Relaxed structures: Fd-3m C(111) on Cmc21 Ag5SbS4(010)

12 cells of C(111) on 1 of Ag5SbS4(010), with [01-1] along [100]; the film is strained by +3.1% and −1.6% in the plane and +0.0% along its normal. The learned potential PET-MAD placed the film on the substrate, for up to three pairs of terminations. DFT then relaxed up to 6 Å on each side of the interface, with the rest of the substrate held and the rest of the film rigid, and the same atoms of each slab alone.

The interface (Ag40C168H12S32Sb8), relaxed in r2SCAN+rVV10:
260
Lattice="7.7867 0 0 0 8.5809 0 0 0 53.76" pbc="T T F"
S 1.813 5.192 7.012
S 5.956 5.189 7.024
Sb 7.779 3.807 7.758
Ag 3.875 4.402 8.219
Ag 1.422 7.134 8.457
Ag 6.361 7.132 8.46
Ag 2.388 1.204 9.597
Ag 5.392 1.193 9.596
S 3.89 7.453 9.605
S 7.785 0.291 9.661
S 7.784 4.599 10.163
S 3.894 3.061 10.301
Ag 2.436 5.645 10.701
Ag 5.348 5.655 10.709
Ag 1.413 3.012 11.569
Ag 6.367 3.009 11.562
Sb 7.786 7.984 12.046
Ag 3.892 8.3 11.964
S 1.805 0.867 12.847
S 5.982 0.867 12.847
S 2.088 5.157 13.242
S 5.699 5.157 13.242
Sb 3.893 3.683 14.014
Ag 0 4.242 14.341
Ag 2.474 7.235 14.602
Ag 5.313 7.235 14.602
Ag 1.484 1.396 15.36
Ag 6.303 1.396 15.36
S 0 7.349 15.732
S 3.893 0.312 15.935
S 3.893 4.603 16.313
S 0 3.059 16.516
Ag 1.484 5.687 16.888
Ag 6.303 5.687 16.888
Ag 2.474 2.945 17.646
Ag 5.313 2.945 17.646
Ag 0 8.533 17.907
Sb 3.893 7.973 18.234
S 2.088 0.867 19.006
S 5.699 0.867 19.006
S 1.805 5.157 19.401
S 5.982 5.157 19.401
Sb 0 3.683 20.174
Ag 3.893 4.242 20.5
Ag 1.42 7.235 20.761
Ag 6.367 7.235 20.761
Ag 2.409 1.396 21.519
Ag 5.377 1.396 21.519
S 3.893 7.349 21.892
S 0 0.312 22.094
S 0 4.603 22.473
S 3.893 3.059 22.675
Ag 2.409 5.687 23.047
Ag 5.377 5.687 23.047
Ag 1.42 2.945 23.806
Ag 6.367 2.945 23.806
Ag 3.893 8.533 24.066
Sb 0 7.973 24.393
S 1.805 0.867 25.165
S 5.982 0.867 25.165
S 2.088 5.157 25.561
S 5.699 5.157 25.561
Sb 3.905 3.613 26.22
Ag 7.775 4.015 26.345
Ag 5.319 7.374 26.841
Ag 2.49 7.156 26.963
Ag 1.703 1.263 27.875
Ag 5.794 1.412 28.211
S 0.111 7.304 28.281
S 3.813 0.047 28.475
S 7.726 2.851 28.552
S 3.903 4.448 28.553
Ag 1.274 5.112 28.871
Ag 6.121 5.633 28.946
Ag 3.29 3.219 30.601
Ag 6.315 3.161 30.564
Ag 0.492 7.644 30.669
S 1.712 1.339 31.014
Sb 3.312 6.386 30.997
S 5.729 7.876 31.036
C 5.859 3.345 32.709
C 1.929 1.228 32.823
C 3.25 3.352 32.832
C 1.998 5.521 32.82
C 4.513 5.521 32.839
C 0.667 7.643 32.849
C 0.662 3.349 32.946
C 3.247 7.619 32.878
C 5.836 7.659 32.853
C 4.553 1.195 32.976
C 7.148 1.209 32.985
C 7.15 5.504 32.954
C 0.664 4.795 33.117
C 4.557 2.64 33.233
C 7.154 2.65 33.226
C 5.846 4.785 33.191
C 0.647 0.495 33.328
C 3.252 0.493 33.259
C 5.853 0.514 33.338
C 1.958 2.66 33.326
C 3.249 4.78 33.329
C 7.152 6.934 33.318
C 1.948 6.932 33.351
C 4.542 6.932 33.374
C 0.66 0.501 34.904
C 3.253 0.502 34.891
C 5.85 0.509 34.924
C 4.557 2.647 34.881
C 1.96 2.653 34.895
C 7.16 2.653 34.898
C 0.647 4.805 34.913
C 3.255 4.789 34.888
C 5.842 4.802 34.867
C 1.952 6.942 34.897
C 4.552 6.942 34.903
C 7.139 6.947 34.904
C 0.661 1.942 35.399
C 3.258 1.941 35.388
C 5.856 1.942 35.393
C 1.954 4.088 35.388
C 4.551 4.083 35.379
C 7.144 4.093 35.37
C 0.653 6.238 35.392
C 3.251 6.225 35.406
C 5.846 6.232 35.398
C 1.954 8.371 35.401
C 4.549 8.375 35.408
C 7.15 8.377 35.41
C 0.657 1.947 36.942
C 3.252 1.947 36.942
C 5.848 1.947 36.942
C 1.954 4.093 36.942
C 4.55 4.093 36.942
C 7.146 4.093 36.942
C 0.657 6.238 36.942
C 3.252 6.238 36.942
C 5.848 6.238 36.942
C 1.954 8.383 36.942
C 4.55 8.383 36.942
C 7.146 8.383 36.942
C 1.954 1.234 37.457
C 4.55 1.234 37.457
C 7.146 1.234 37.457
C 0.657 3.379 37.457
C 3.252 3.379 37.457
C 5.848 3.379 37.457
C 1.954 5.524 37.457
C 4.55 5.524 37.457
C 7.146 5.524 37.457
C 0.657 7.669 37.457
C 3.252 7.669 37.457
C 5.848 7.669 37.457
C 1.954 1.232 38.998
C 4.55 1.232 38.998
C 7.146 1.232 38.998
C 0.657 3.377 38.998
C 3.252 3.377 38.998
C 5.848 3.377 38.998
C 1.954 5.523 38.998
C 4.55 5.523 38.998
C 7.146 5.523 38.998
C 0.657 7.668 38.998
C 3.252 7.668 38.998
C 5.848 7.668 38.998
C 0.657 0.519 39.512
C 3.252 0.519 39.512
C 5.848 0.519 39.512
C 1.954 2.664 39.512
C 4.55 2.664 39.512
C 7.146 2.664 39.512
C 0.657 4.809 39.512
C 3.252 4.809 39.512
C 5.848 4.809 39.512
C 1.954 6.954 39.512
C 4.55 6.954 39.512
C 7.146 6.954 39.512
C 0.657 0.517 41.053
C 3.252 0.517 41.053
C 5.848 0.517 41.053
C 1.954 2.662 41.053
C 4.55 2.662 41.053
C 7.146 2.662 41.053
C 0.657 4.808 41.053
C 3.252 4.808 41.053
C 5.848 4.808 41.053
C 1.954 6.953 41.053
C 4.55 6.953 41.053
C 7.146 6.953 41.053
C 0.657 1.949 41.568
C 3.252 1.949 41.568
C 5.848 1.949 41.568
C 1.954 4.094 41.568
C 4.55 4.094 41.568
C 7.146 4.094 41.568
C 0.657 6.239 41.568
C 3.252 6.239 41.568
C 5.848 6.239 41.568
C 1.954 8.384 41.568
C 4.55 8.384 41.568
C 7.146 8.384 41.568
C 0.657 1.956 43.102
C 3.253 1.956 43.102
C 5.848 1.956 43.102
C 1.955 4.101 43.102
C 4.551 4.101 43.102
C 7.146 4.101 43.102
C 0.657 6.246 43.102
C 3.253 6.246 43.102
C 5.848 6.246 43.102
C 1.955 8.391 43.102
C 4.551 8.391 43.102
C 7.146 8.391 43.102
C 1.955 1.244 43.614
C 4.55 1.244 43.614
C 7.146 1.244 43.614
C 0.657 3.389 43.614
C 3.252 3.389 43.614
C 5.848 3.389 43.614
C 1.955 5.535 43.614
C 4.55 5.535 43.614
C 7.146 5.535 43.614
C 0.657 7.68 43.614
C 3.252 7.68 43.614
C 5.848 7.68 43.614
C 1.953 1.25 45.155
C 4.549 1.25 45.155
C 7.145 1.25 45.155
C 0.656 3.396 45.155
C 3.251 3.396 45.155
C 5.847 3.396 45.155
C 1.953 5.541 45.155
C 4.549 5.541 45.155
C 7.145 5.541 45.155
C 0.656 7.686 45.155
C 3.251 7.686 45.155
C 5.847 7.686 45.155
C 0.655 0.541 45.638
C 3.251 0.541 45.638
C 5.847 0.541 45.638
C 1.953 2.687 45.638
C 4.549 2.687 45.638
C 7.144 2.687 45.638
C 0.655 4.832 45.638
C 3.251 4.832 45.638
C 5.847 4.832 45.638
C 1.953 6.977 45.638
C 4.549 6.977 45.638
C 7.144 6.977 45.638
H 0.658 0.547 46.738
H 3.253 0.547 46.738
H 5.849 0.547 46.738
H 1.955 2.692 46.738
H 4.551 2.692 46.738
H 7.147 2.692 46.738
H 0.658 4.838 46.738
H 3.253 4.838 46.738
H 5.849 4.838 46.738
H 1.955 6.983 46.738
H 4.551 6.983 46.738
H 7.147 6.983 46.738

The strained slab of Fd-3m C(111) alone (C168H12), relaxed in r2SCAN+rVV10:
180
Lattice="7.7867 0 0 0 8.5809 0 0 0 28" pbc="T T F"
C 1.887 1.208 7.183
C 4.485 1.212 7.184
C 7.081 1.212 7.184
C 0.593 3.356 7.184
C 3.185 3.358 7.184
C 5.782 3.354 7.183
C 1.889 5.498 7.183
C 4.486 5.504 7.184
C 7.079 5.502 7.183
C 0.593 7.643 7.183
C 3.186 7.649 7.183
C 5.782 7.647 7.183
C 0.59 0.502 7.453
C 3.187 0.507 7.453
C 5.783 0.506 7.454
C 1.89 2.648 7.454
C 4.483 2.652 7.454
C 7.081 2.652 7.453
C 0.589 4.796 7.453
C 3.189 4.798 7.453
C 5.782 4.794 7.453
C 1.891 6.938 7.452
C 4.483 6.943 7.453
C 7.08 6.942 7.452
C 0.593 0.54 9.136
C 3.184 0.543 9.136
C 5.782 0.541 9.136
C 1.888 2.685 9.135
C 4.485 2.69 9.137
C 7.08 2.687 9.136
C 0.592 4.833 9.136
C 3.184 4.835 9.137
C 5.783 4.832 9.135
C 1.889 6.975 9.134
C 4.486 6.981 9.136
C 7.078 6.977 9.135
C 0.59 1.974 9.62
C 3.188 1.977 9.619
C 5.782 1.976 9.62
C 1.888 4.119 9.62
C 4.483 4.125 9.62
C 7.081 4.122 9.62
C 0.59 6.268 9.62
C 3.189 6.269 9.62
C 5.781 6.266 9.62
C 1.889 8.408 9.62
C 4.483 8.415 9.62
C 7.081 8.411 9.62
C 0.591 1.981 11.175
C 3.187 1.981 11.175
C 5.782 1.981 11.175
C 1.889 4.127 11.175
C 4.484 4.127 11.175
C 7.08 4.127 11.175
C 0.591 6.272 11.175
C 3.187 6.272 11.175
C 5.782 6.272 11.175
C 1.889 8.417 11.175
C 4.484 8.417 11.175
C 7.08 8.417 11.175
C 1.889 1.268 11.689
C 4.484 1.268 11.689
C 7.08 1.268 11.689
C 0.591 3.413 11.689
C 3.187 3.413 11.689
C 5.782 3.413 11.689
C 1.889 5.558 11.689
C 4.484 5.558 11.689
C 7.08 5.558 11.689
C 0.591 7.703 11.689
C 3.187 7.703 11.689
C 5.782 7.703 11.689
C 1.889 1.266 13.23
C 4.484 1.266 13.23
C 7.08 1.266 13.23
C 0.591 3.412 13.23
C 3.187 3.412 13.23
C 5.782 3.412 13.23
C 1.889 5.557 13.23
C 4.484 5.557 13.23
C 7.08 5.557 13.23
C 0.591 7.702 13.23
C 3.187 7.702 13.23
C 5.782 7.702 13.23
C 0.591 0.553 13.745
C 3.187 0.553 13.745
C 5.782 0.553 13.745
C 1.889 2.698 13.745
C 4.484 2.698 13.745
C 7.08 2.698 13.745
C 0.591 4.843 13.745
C 3.187 4.843 13.745
C 5.782 4.843 13.745
C 1.889 6.988 13.745
C 4.484 6.988 13.745
C 7.08 6.988 13.745
C 0.591 0.551 15.286
C 3.187 0.551 15.286
C 5.782 0.551 15.286
C 1.889 2.696 15.286
C 4.484 2.696 15.286
C 7.08 2.696 15.286
C 0.591 4.842 15.286
C 3.187 4.842 15.286
C 5.782 4.842 15.286
C 1.889 6.987 15.286
C 4.484 6.987 15.286
C 7.08 6.987 15.286
C 0.591 1.983 15.8
C 3.187 1.983 15.8
C 5.782 1.983 15.8
C 1.889 4.128 15.8
C 4.484 4.128 15.8
C 7.08 4.128 15.8
C 0.591 6.273 15.8
C 3.187 6.273 15.8
C 5.782 6.273 15.8
C 1.889 8.418 15.8
C 4.484 8.418 15.8
C 7.08 8.418 15.8
C 0.592 1.99 17.335
C 3.187 1.99 17.335
C 5.783 1.99 17.335
C 1.889 4.135 17.335
C 4.485 4.135 17.335
C 7.08 4.135 17.335
C 0.592 6.28 17.335
C 3.187 6.28 17.335
C 5.783 6.28 17.335
C 1.889 8.425 17.335
C 4.485 8.425 17.335
C 7.08 8.425 17.335
C 1.889 1.278 17.847
C 4.484 1.278 17.847
C 7.08 1.278 17.847
C 0.591 3.423 17.847
C 3.187 3.423 17.847
C 5.782 3.423 17.847
C 1.889 5.569 17.847
C 4.484 5.569 17.847
C 7.08 5.569 17.847
C 0.591 7.714 17.847
C 3.187 7.714 17.847
C 5.782 7.714 17.847
C 1.888 1.284 19.388
C 4.483 1.284 19.388
C 7.079 1.284 19.388
C 0.59 3.429 19.388
C 3.186 3.429 19.388
C 5.781 3.429 19.388
C 1.888 5.575 19.388
C 4.483 5.575 19.388
C 7.079 5.575 19.388
C 0.59 7.72 19.388
C 3.186 7.72 19.388
C 5.781 7.72 19.388
C 0.59 0.576 19.871
C 3.185 0.576 19.871
C 5.781 0.576 19.871
C 1.888 2.721 19.871
C 4.483 2.721 19.871
C 7.079 2.721 19.871
C 0.59 4.866 19.871
C 3.185 4.866 19.871
C 5.781 4.866 19.871
C 1.888 7.011 19.871
C 4.483 7.011 19.871
C 7.079 7.011 19.871
H 0.592 0.581 20.971
H 3.188 0.581 20.971
H 5.783 0.581 20.971
H 1.89 2.726 20.971
H 4.485 2.726 20.971
H 7.081 2.726 20.971
H 0.592 4.872 20.971
H 3.188 4.872 20.971
H 5.783 4.872 20.971
H 1.89 7.017 20.971
H 4.485 7.017 20.971
H 7.081 7.017 20.971
